Relaxed surfaces of SrH2TeSbO7F (P21/c)

Miller indices refer to the conventional cell with roughly a = 5.1 Å, b = 15.0 Å, c = 8.5 Å, beta = 91.5°. A slab's termination, or an adsorbate's site, needn't be the most stable one. Unless it was free, the lattice is the bulk crystal's, which may come from another functional.

A (100) slab (12 F, 24 H, 84 O, 12 Sb, 12 Sr and 12 Te atoms), relaxed in r2SCAN with the first 64 atoms held:
156
Lattice="8.5154 0 0 0 14.732 0 0 0 30.3174" pbc="T T F"
F 0.126 1.444 12.008
F 4.384 5.922 12.008
O 6.746 7.908 12.082
O 2.489 14.19 12.082
O 6.359 2.959 12.361
O 2.101 4.407 12.361
O 6.469 10.325 12.828
O 2.212 11.773 12.828
O 6.082 0.542 13.107
O 1.824 6.824 13.107
F 4.187 8.81 13.181
F 8.444 13.288 13.181
O 3.779 2.208 13.43
O 8.037 5.158 13.43
Sb 6.054 8.618 13.783
Sb 1.796 13.48 13.783
Te 5.517 2.247 13.966
Te 1.259 5.119 13.966
Sr 1.736 9.3 13.953
Sr 5.994 12.798 13.953
H 0.568 0.868 14.09
H 4.826 6.498 14.09
O 1.372 0.508 14.494
O 5.629 6.858 14.494
H 0.184 3.03 14.65
H 4.441 4.336 14.65
O 7.813 8.637 14.708
O 3.555 13.461 14.708
O 1.108 3.368 14.776
O 5.365 3.998 14.776
O 7.285 2.238 14.881
O 3.028 5.128 14.881
O 5.598 9.604 15.437
O 1.34 12.494 15.437
O 3.26 10.734 15.542
O 7.518 11.364 15.542
O 5.07 1.271 15.61
O 0.813 6.095 15.61
H 4.184 10.396 15.667
H 8.442 11.702 15.667
O 2.996 7.874 15.824
O 7.254 14.224 15.824
H 3.799 8.234 16.227
H 8.057 13.864 16.227
Sr 2.631 1.934 16.364
Sr 6.889 5.432 16.364
Te 7.366 9.613 16.351
Te 3.109 12.485 16.351
Sb 6.829 1.252 16.535
Sb 2.571 6.114 16.535
O 0.588 9.574 16.888
O 4.846 12.524 16.888
F 0.181 1.444 17.137
F 4.438 5.922 17.137
O 6.801 7.908 17.21
O 2.543 14.19 17.21
O 6.414 2.959 17.489
O 2.156 4.407 17.489
O 6.524 10.325 17.957
O 2.267 11.773 17.957
O 6.137 0.542 18.236
O 1.879 6.824 18.236
F 4.242 8.81 18.309
F 8.499 13.288 18.309
H 5.482 7.56 6.857
O 6.274 7.814 7.35
H 1.029 0.263 7.381
H 0.267 3.732 7.422
O 6.363 3.263 7.469
O 1.131 4.085 7.689
O 1.79 11.298 7.66
O 5.669 0.552 7.759
O 5.928 11.054 7.753
O 1.225 7.029 7.896
O 1.823 14.727 7.864
H 6.677 4.055 7.973
F 3.996 8.922 8.173
F 8.212 13.187 8.168
Sb 5.894 9.359 8.419
Sb 1.61 12.915 8.484
Te 5.596 2.058 8.743
Te 0.802 5.575 8.856
Sr 1.657 9.218 9.001
O 7.535 5.158 9.053
Sr 5.885 13.105 9.073
O 4.145 3.028 9.237
O 7.636 8.973 9.37
O 3.364 13.24 9.435
O 2.489 5.038 9.72
O 7.201 2.308 9.815
O 5.133 0.935 10.446
O 5.433 9.506 10.361
O 1.179 12.539 10.382
O 3.111 10.673 10.543
O 3.058 7.798 10.64
H 4.046 10.351 10.621
O 7.31 11.45 10.559
H 8.245 11.765 10.629
O 0.629 6.42 10.653
O 7.408 14.242 10.729
H 3.928 8.101 10.94
H 8.257 13.928 11.07
Sr 2.85 2.002 11.213
Te 7.247 9.629 11.179
Te 3.003 12.48 11.197
Sb 6.804 1.219 11.41
Sr 6.807 5.423 11.429
Sb 2.455 6.117 11.377
O 0.492 9.53 11.656
O 4.759 12.59 11.681
O 3.855 2.147 18.62
O 8.126 5.195 18.625
Sb 6.17 8.617 18.939
Sr 1.845 9.306 18.878
Sb 1.823 13.508 18.908
Te 5.607 2.254 19.114
Te 1.363 5.107 19.13
Sr 5.787 12.745 19.108
H 0.383 0.801 19.269
H 4.753 6.596 19.352
O 1.228 0.479 19.615
O 8.035 8.38 19.616
H 0.354 2.972 19.68
H 4.57 4.38 19.707
O 5.606 6.923 19.68
O 1.287 3.287 19.763
O 5.508 4.059 19.771
O 7.43 2.18 19.936
O 3.179 5.214 19.95
O 3.501 13.771 19.865
O 1.439 12.383 20.491
O 6.14 9.641 20.623
O 5.224 1.497 20.873
O 0.961 5.805 20.906
O 4.488 11.693 21.102
Sr 2.703 1.702 21.293
Sr 6.956 5.465 21.37
Te 7.872 9.126 21.432
O 1.207 9.299 21.358
Te 3.036 12.676 21.567
Sb 6.992 1.763 21.819
Sb 2.734 5.465 21.879
F 0.387 1.497 22.169
F 4.657 5.647 22.157
H 1.931 7.743 22.272
O 6.797 14.633 22.287
O 7.435 7.699 22.425
H 2.151 10.605 22.441
O 7.668 10.761 22.413
O 2.919 14.188 22.535
O 2.547 3.799 22.599
O 6.804 3.356 22.684
O 2.618 7.185 22.69
H 0.047 11.057 22.665
H 7.583 14.336 22.767
O 2.259 11.485 22.863

A (132) slab (16 F, 32 H, 112 O, 16 Sb, 16 Sr and 16 Te atoms), relaxed in r2SCAN with the first 92 atoms held:
208
Lattice="13.2608 0 0 -1.4659 17.7379 0 0 0 29.0073" pbc="T T F"
O 6.513 10.866 11.982
O 9.087 12.108 12.014
F 3.715 9.669 12.087
F 6.413 4.115 12.327
O 0.633 8.579 12.286
O 2.583 1.745 12.357
H 4.013 12.185 12.485
Sr 11.094 17.667 12.504
H 1.708 7.394 12.631
O 11.324 7.435 12.697
Sb 6.1 0.53 12.833
O 7.854 1.422 12.778
O 8.827 6.148 12.752
H 2.78 0.957 12.885
Sb 7.333 12.395 12.86
Te 10.109 13.584 12.874
O 3.065 17.062 12.862
Sr 5.865 8.478 12.981
O 11.561 4.508 13.113
O 2.196 6.67 13.102
O 4.201 14.736 13.17
O 8.097 16.898 13.159
Sr 0.532 12.928 13.291
H 5.083 2.711 13.387
Sb 1.764 3.138 13.439
O 3.332 4.344 13.411
Te 9.549 7.823 13.398
Sb 12.326 9.011 13.412
O 0.009 2.246 13.495
O 10.832 15.259 13.521
H 4.69 14.013 13.641
O 8.334 13.971 13.575
Sr 8.564 3.74 13.768
H 2.385 9.221 13.787
O 5.281 1.923 13.915
F -0.016 17.291 13.945
O 5.764 12.827 13.987
F 2.683 11.737 14.186
O 10.571 9.298 14.258
O -0.116 10.54 14.291
O 10.796 12.614 14.251
H 11.32 15.098 14.369
O 1.704 15.174 14.382
O 5.033 17.168 14.439
Te 12.248 3.602 14.533
O 7.995 8.244 14.52
O 7.732 11.328 14.488
Te 3.479 15.97 14.474
O 10.694 2.404 14.568
O 0.762 4.398 14.625
H 4.406 4.474 14.639
O 2.582 9.032 14.717
O 5.155 10.274 14.749
O 4.931 6.958 14.756
F -0.217 7.835 14.822
O 9.963 6.745 15.021
F 2.482 2.281 15.062
O 10.446 17.649 15.093
H 0.081 10.351 15.22
Sr 7.163 15.833 15.239
O 7.393 5.601 15.432
H 11.037 5.559 15.366
O 4.895 4.313 15.487
O 2.457 17.326 15.513
Sb 3.401 10.561 15.595
Te 6.178 11.75 15.609
O -0.866 15.228 15.597
Sb 0.702 16.434 15.568
H 10.643 16.861 15.62
Sr 1.934 6.644 15.716
O 7.63 2.674 15.848
O 11.525 4.836 15.837
O 0.27 12.902 15.905
O 4.165 15.064 15.894
Sr 9.861 11.094 16.027
H 1.152 0.877 16.122
O 12.661 2.51 16.146
Te 5.617 5.988 16.133
Sb 8.394 7.177 16.147
O 9.338 0.412 16.23
Sb 11.093 1.304 16.174
O 4.402 12.137 16.31
O 6.9 13.424 16.256
H 0.758 12.178 16.376
Sr 4.632 1.905 16.503
H 11.714 7.387 16.522
O 1.349 0.089 16.65
O 1.832 10.993 16.722
F 9.313 15.457 16.68
F 12.012 9.903 16.921
O 6.64 7.464 16.993
O 9.213 8.706 17.026
O 0.255 0.506 7.845
H 11.411 17.514 7.831
F 9.355 3.25 8.487
O 0.984 2.974 8.602
F 10.678 15.337 8.727
O 11.146 1.166 8.813
H 11.587 12.112 8.978
Te 12.903 1.849 9.104
H -0.661 8.005 9.068
O 10.765 12.582 9.238
O 2.402 15.294 9.155
O -0.789 10.431 9.308
O -0.081 13.996 9.328
O 4.377 10.893 9.379
O 6.697 4.253 9.5
H 6.541 3.299 9.567
O 1.916 9.291 9.85
Sr 2.816 1.954 10.003
Sb 10.029 2.338 10.015
O 11.823 3.288 9.974
O -0.582 7.886 10.024
O 8.459 1.163 10.126
Sb 11.367 14.24 10.113
Te 0.947 15.348 10.257
O 1.89 6.248 10.449
O 7.968 16.472 10.409
H 8.674 4.255 10.547
Sr 10.025 10.444 10.466
O 0.364 1.123 10.609
Te 0.205 9.632 10.617
Sb 3.051 10.779 10.613
O 4.07 4.276 10.666
Sr 4.312 14.765 10.763
O -0.862 15.835 10.836
H 8.494 15.765 10.84
O 1.386 17.213 10.754
Sb 5.809 5.254 10.893
O 7.001 6.664 11.032
O 9.303 3.797 11.128
Sr 12.618 5.477 11.101
F 5.271 1.391 11.246
H 5.988 11.14 11.207
O 9.761 14.614 11.224
O 1.238 11.192 11.34
F 6.545 13.523 11.458
H 1.988 17.114 11.535
O 10.5 1.206 11.616
O 3.731 12.397 11.584
O 5.585 17.013 11.618
Te 8.886 0.047 11.685
O 1.62 14.478 11.692
O 1.424 4.076 11.755
Te 2.858 5.463 11.754
O 4.52 6.442 11.837
O 11.973 10.115 11.839
O 11.726 13.184 11.807
H 8.192 6.351 11.98
O 8.927 8.834 12.005
O 6.799 10.738 17.003
H 7.535 13.221 17.027
O 4.001 6.388 17.2
O 3.754 9.457 17.168
O 11.207 13.13 17.171
Te 8.307 1.787 17.323
O 0.846 5.094 17.315
Te -0.392 14.109 17.253
O 1.042 15.496 17.253
O 6.692 0.628 17.391
O 10.142 2.559 17.389
O 11.996 7.175 17.423
H 0.478 2.459 17.472
F 9.182 6.049 17.55
O 1.228 8.38 17.668
F 11.922 0.443 17.761
O 5.966 4.959 17.783
H 9.738 8.432 17.8
Sr 3.108 14.095 17.906
O 6.424 15.775 17.879
O 8.725 12.908 17.975
Sb 9.918 14.318 18.114
O 3.328 3.737 18.172
H 7.233 3.807 18.168
Sr 11.415 4.807 18.245
O 1.08 2.359 18.253
O 11.656 15.297 18.341
O 3.568 0.711 18.399
Sb -0.585 8.793 18.395
Te 2.26 9.941 18.391
Sr 5.701 9.129 18.541
H 7.052 15.317 18.461
O 7.759 3.1 18.599
O 0.576 13.324 18.558
Te 1.519 4.224 18.75
O 8.734 0.671 18.882
Sb 4.36 5.332 18.894
O 3.048 11.686 18.983
O 3.903 16.284 19.033
Sb 5.698 17.234 18.992
Sr -0.35 17.618 19.005
O 0.55 10.281 19.157
H 9.186 16.273 19.44
O 9.03 15.32 19.507
O 11.35 8.679 19.629
O 2.546 5.576 19.679
O 3.255 9.141 19.699
O 4.961 6.99 19.769
O 0.064 4.278 19.853
H 3.127 11.567 19.94
Te 2.824 17.723 19.903
H 4.14 7.46 20.029
O 6.046 0.668 20.194
F 5.048 4.235 20.28
O 1.482 16.598 20.405
F 6.371 16.322 20.521
O 3.677 1.328 21.162
H 4.316 2.058 21.177

A (130) slab (12 F, 24 H, 84 O, 12 Sb, 12 Sr and 12 Te atoms), relaxed in r2SCAN with the first 66 atoms held:
156
Lattice="8.5154 0 0 -0.1649 21.3009 0 0 0 28.3744" pbc="T T F"
H 3.634 12.332 12.006
O 4.626 18.525 12.015
O 2.047 17.234 12.212
O 1.317 0.831 12.321
H 0.513 1.372 12.302
O 2.918 7.452 12.379
O 1.714 9.905 12.377
O 5.433 13.849 12.449
O 6.636 11.396 12.451
H 7.837 19.929 12.525
O 7.034 20.469 12.507
O 6.304 4.067 12.616
O 3.724 2.776 12.813
H 4.716 8.969 12.821
Te 7.201 13.195 13.088
Te 5.462 2.415 13.212
H 4.019 14.231 13.18
O 3.095 14.555 13.338
O 5.519 8.927 13.361
O 0.423 12.781 13.431
O 2.324 19.444 13.441
O 5.015 0.554 13.644
Sr 6.779 6.59 13.624
O 0.703 7.593 13.581
F 8.28 18.027 13.55
O 2.046 5.069 13.662
Sr 5.829 17.13 13.73
O 7.23 1.748 13.838
O 7.353 14.991 13.793
F 4.077 11.225 13.862
Sb 5.944 10.658 14.14
H 8.277 15.134 14.124
Sb 1.632 17.725 14.105
Sb 2.461 6.939 14.235
H 0.129 2.463 14.251
Sb 6.609 21.173 14.27
F 4.329 6.371 14.512
O 1.175 15.849 14.537
Sr 2.576 0.467 14.645
O 1.053 2.606 14.582
O 6.36 12.528 14.713
O 3.39 17.043 14.73
O 7.703 10.004 14.794
Sr 1.626 11.007 14.751
F -0.039 20.871 14.824
O 7.982 4.816 14.944
O 5.917 19.453 14.933
O 5.31 3.041 15.036
O 2.886 8.669 15.014
H 4.386 3.366 15.194
Te 2.944 15.182 15.163
Te 1.204 4.402 15.286
H 3.689 8.628 15.553
O 4.681 14.821 15.562
O 2.102 13.53 15.759
H 0.404 18.969 15.849
O 2.973 3.748 15.926
O 1.769 6.201 15.924
O 1.207 18.428 15.868
O 6.691 7.692 15.997
O 5.488 10.145 15.996
H 7.892 16.225 16.072
O 7.089 16.765 16.054
O 6.359 0.363 16.163
H 4.771 5.265 16.368
O 3.615 20.372 16.359
O 5.872 18.068 8.862
O 7.27 2.768 9.009
O 6.365 15.262 8.961
H 8.131 2.334 9.083
O 5.978 7.745 9.132
O 3.527 6.196 9.512
O 2.226 1.745 9.64
H 4.011 17.909 9.599
H 4.698 12.34 9.653
O 0.222 16.42 9.731
O 0.615 11.397 9.818
O 5.634 12.56 9.754
Te 7.002 16.955 9.765
O 3.091 18.194 9.776
F 8.417 0.145 9.885
Te 5.312 6.214 9.852
F 3.899 10.493 9.919
O 5.013 4.204 10.027
O 1.875 8.797 10.117
Sr 6.885 10.159 10.096
O 7.125 5.481 10.259
F 3.928 14.722 10.346
Sr 5.88 20.429 10.389
Sb 1.778 0.226 10.561
H 0.076 6.14 10.643
Sb 5.845 14.327 10.575
Sb 6.743 3.56 10.686
Sb 2.102 10.713 10.653
H -0.13 18.707 10.841
O 7.424 18.492 10.887
O 1.204 19.611 10.901
Sr 2.59 4.066 10.965
O 0.979 6.264 11.043
O 3.394 20.743 11.043
F 0.112 3.345 11.297
O 7.647 13.76 11.255
Sr 1.542 14.761 11.271
O 6.143 16.194 11.302
O 6.037 1.834 11.4
O 2.842 12.379 11.428
O 7.892 8.474 11.472
Te 2.897 18.873 11.559
O 5.187 6.646 11.707
Te 1.14 8.062 11.722
H 4.252 6.97 11.87
H 4.153 10.627 16.504
Te 7.265 9.535 16.653
O 3.218 10.951 16.667
Te 5.344 20.024 16.816
O 5.564 5.218 16.946
O 0.513 9.123 16.903
O 2.368 15.763 16.974
O 2.263 1.403 17.073
Sr 6.864 2.836 17.104
O 0.758 3.837 17.119
F 8.294 14.252 17.078
O 7.426 11.333 17.331
O 4.847 18.155 17.331
Sr 5.816 13.531 17.41
O 7.037 19.287 17.474
H -0.145 20.191 17.533
O 0.817 20.405 17.488
Sb 6.303 6.884 17.722
H 8.33 11.456 17.731
Sb 1.663 14.037 17.689
Sb 2.561 3.27 17.8
Sb 6.628 17.371 17.814
F 4.478 2.875 18.028
Sr 2.36 18.469 17.986
O 1.281 12.116 18.116
Sr 1.52 7.438 18.278
O 6.53 8.8 18.257
O 3.393 13.393 18.347
F 4.507 7.104 18.456
Te 3.094 11.383 18.522
F -0.012 17.452 18.49
Te 1.404 0.642 18.609
O 8.183 1.177 18.643
O 2.772 5.037 18.62
O 7.791 6.2 18.556
O 5.15 20.704 18.599
H 3.707 5.257 18.722
O 6.18 15.852 18.734
H 4.229 20.989 18.775
O 4.878 11.401 18.863
O 2.427 9.852 19.242
H 0.275 15.263 19.291
O 2.041 2.335 19.413
O 1.136 14.828 19.366
O 2.369 20.83 19.513
